Relaxed structures from a DFT study of interstitial O in MgO (Fm-3m)

They can include metastable forms, forms that only their symmetry keeps from distorting, and reference structures, such as a clean host or a free molecule. Many lattices were held, and may come from another functional. Learned potentials proposed many of the starting structures, and made any amorphous part.

A supercell with the defect (80 Mg and 81 O atoms, charge -1, net moment 1 μB), relaxed in HSE06:
161
Lattice="4.2038 8.4076 -8.4076 8.4076 8.4076 4.2038 8.4076 -8.4076 4.2038" pbc="T T T"
O 8.404 4.193 -6.295
Mg 4.174 6.308 -6.278
Mg 6.347 8.368 -6.346
Mg 8.405 10.539 -6.272
O 6.165 6.273 -6.166
Mg 8.411 6.301 -6.184
O 8.44 8.547 -6.165
Mg 12.583 0.029 -4.204
O 8.406 2.1 -4.203
Mg 10.503 2.111 -4.207
O 12.573 2.139 -4.207
O 2.107 4.201 -4.199
Mg 4.199 4.205 -4.201
O 6.3 4.188 -4.181
Mg 8.402 4.195 -4.195
O 10.498 4.213 -4.205
Mg 12.6 4.208 -4.204
O 4.162 6.303 -4.164
Mg 6.272 6.31 -4.175
O 8.406 6.304 -4.169
Mg 10.515 6.31 -4.193
O 12.611 6.308 -4.195
O 6.298 8.41 -4.183
Mg 8.402 8.442 -4.172
O 10.524 8.41 -4.18
Mg 12.607 8.409 -4.201
O 8.414 10.546 -4.166
Mg 10.507 10.512 -4.198
O 12.61 10.506 -4.202
O 10.517 12.611 -4.207
Mg 12.604 12.6 -4.205
O 12.581 14.708 -4.212
O 8.428 0.015 -2.105
Mg 10.509 0.006 -2.102
O 12.587 -0.001 -2.104
O 2.106 2.121 -2.112
Mg 4.204 2.11 -2.11
O 6.307 2.098 -2.099
Mg 8.407 2.099 -2.103
O 10.502 2.106 -2.107
Mg 12.616 2.088 -2.111
O 14.708 2.121 -2.1
O 4.203 4.206 -2.096
Mg 6.304 4.199 -2.099
O 8.402 4.201 -2.102
Mg 10.506 4.201 -2.106
O 12.607 4.207 -2.11
Mg 14.715 4.202 -2.101
O 6.299 6.303 -2.093
Mg 8.406 6.305 -2.1
O 10.509 6.306 -2.102
Mg 12.613 6.306 -2.104
O 14.72 6.309 -2.111
O 8.412 8.405 -2.094
Mg 10.513 8.411 -2.097
O 12.616 8.411 -2.102
Mg 14.715 8.412 -2.105
Mg 8.403 10.524 -2.094
O 10.517 10.505 -2.097
Mg 12.612 10.512 -2.101
O 14.712 10.513 -2.105
Mg 16.815 10.502 -2.094
Mg 10.51 12.605 -2.102
O 12.591 12.597 -2.1
Mg 14.701 12.635 -2.092
Mg 6.422 -2.096 0.008
O 8.438 -2.097 0.008
Mg 10.504 -2.101 0.01
O 6.318 0.011 0.001
Mg 8.415 0.011 0.001
O 10.503 0 0.003
Mg 12.615 -0.006 -0.015
O 1.964 0.138 -0.033
Mg 4.211 0.119 -0.006
Mg 2.072 2.13 0.004
O 4.21 2.136 -0.002
Mg 6.318 2.11 0.003
O 8.409 2.105 -0.001
Mg 10.512 2.099 -0.006
O 12.605 2.066 -0.038
Mg 14.713 2.102 0
Mg 4.205 4.207 0.002
O 6.311 4.207 -0.003
Mg 8.412 4.202 -0.002
O 10.495 4.201 -0.023
Mg 12.617 4.17 -0.032
O 14.721 4.202 -0.021
Mg 16.812 4.21 0.014
Mg 6.308 6.305 -0.005
O 8.408 6.303 -0.009
Mg 10.504 6.301 -0.011
O 12.613 6.308 -0.035
Mg 14.747 6.302 -0.03
O 16.857 6.309 -0.04
Mg 18.922 6.304 -0.011
Mg 8.418 8.403 0
O 10.521 8.399 0.001
Mg 12.617 8.417 -0.009
O 14.72 8.423 -0.023
Mg 16.82 8.406 -0.003
O 18.912 8.41 -0.005
Mg 10.516 10.501 0.003
O 12.614 10.511 -0.001
Mg 14.713 10.51 0
O 3.663 -1.56 0.544
O 12.579 4.065 1.961
Mg 12.607 6.311 1.979
O 14.854 6.338 1.962
Mg 6.313 -4.214 2.078
O 8.424 -4.2 2.117
Mg 10.509 -4.203 2.106
O 6.314 -2.101 2.116
Mg 8.411 -2.102 2.117
O 10.502 -2.1 2.117
Mg 12.6 -2.101 2.109
Mg 6.281 0.012 2.115
O 8.401 -0.001 2.107
Mg 10.504 -0.002 2.101
O 12.604 -0.008 2.105
Mg 14.712 0.002 2.101
O 6.323 2.124 2.104
Mg 8.408 2.102 2.102
O 10.492 2.08 2.099
Mg 12.614 2.072 2.068
O 14.719 2.082 2.099
O 4.212 4.212 2.099
Mg 6.312 4.206 2.102
O 8.414 4.205 2.097
Mg 10.534 4.192 2.088
Mg 14.673 4.243 2.141
O 16.84 4.205 2.104
O 6.313 6.304 2.086
Mg 8.404 6.306 2.086
O 10.501 6.304 2.087
Mg 16.845 6.303 2.075
O 18.917 6.306 2.102
O 8.391 8.404 2.086
Mg 10.502 8.417 2.125
O 12.615 8.418 2.09
Mg 14.726 8.384 2.092
O 13.151 5.765 3.66
O 10.509 -4.194 4.207
Mg 10.507 -2.102 4.208
O 12.611 -2.102 4.204
O 10.505 -0.004 4.206
Mg 12.61 -0.003 4.202
O 14.714 -0.01 4.2
Mg 10.498 2.094 4.201
O 12.606 2.068 4.205
Mg 14.743 2.074 4.199
O 16.853 2.065 4.206
Mg 12.604 4.085 4.208
O 14.85 4.066 4.236
O 10.498 4.192 4.202
Mg 16.843 4.175 4.204
Mg 10.393 6.299 4.196
Mg 12.623 -2.103 6.298
O 12.613 -0.002 6.3
Mg 14.714 -0.001 6.302
O 14.709 2.083 6.316
Mg 16.815 2.102 6.306
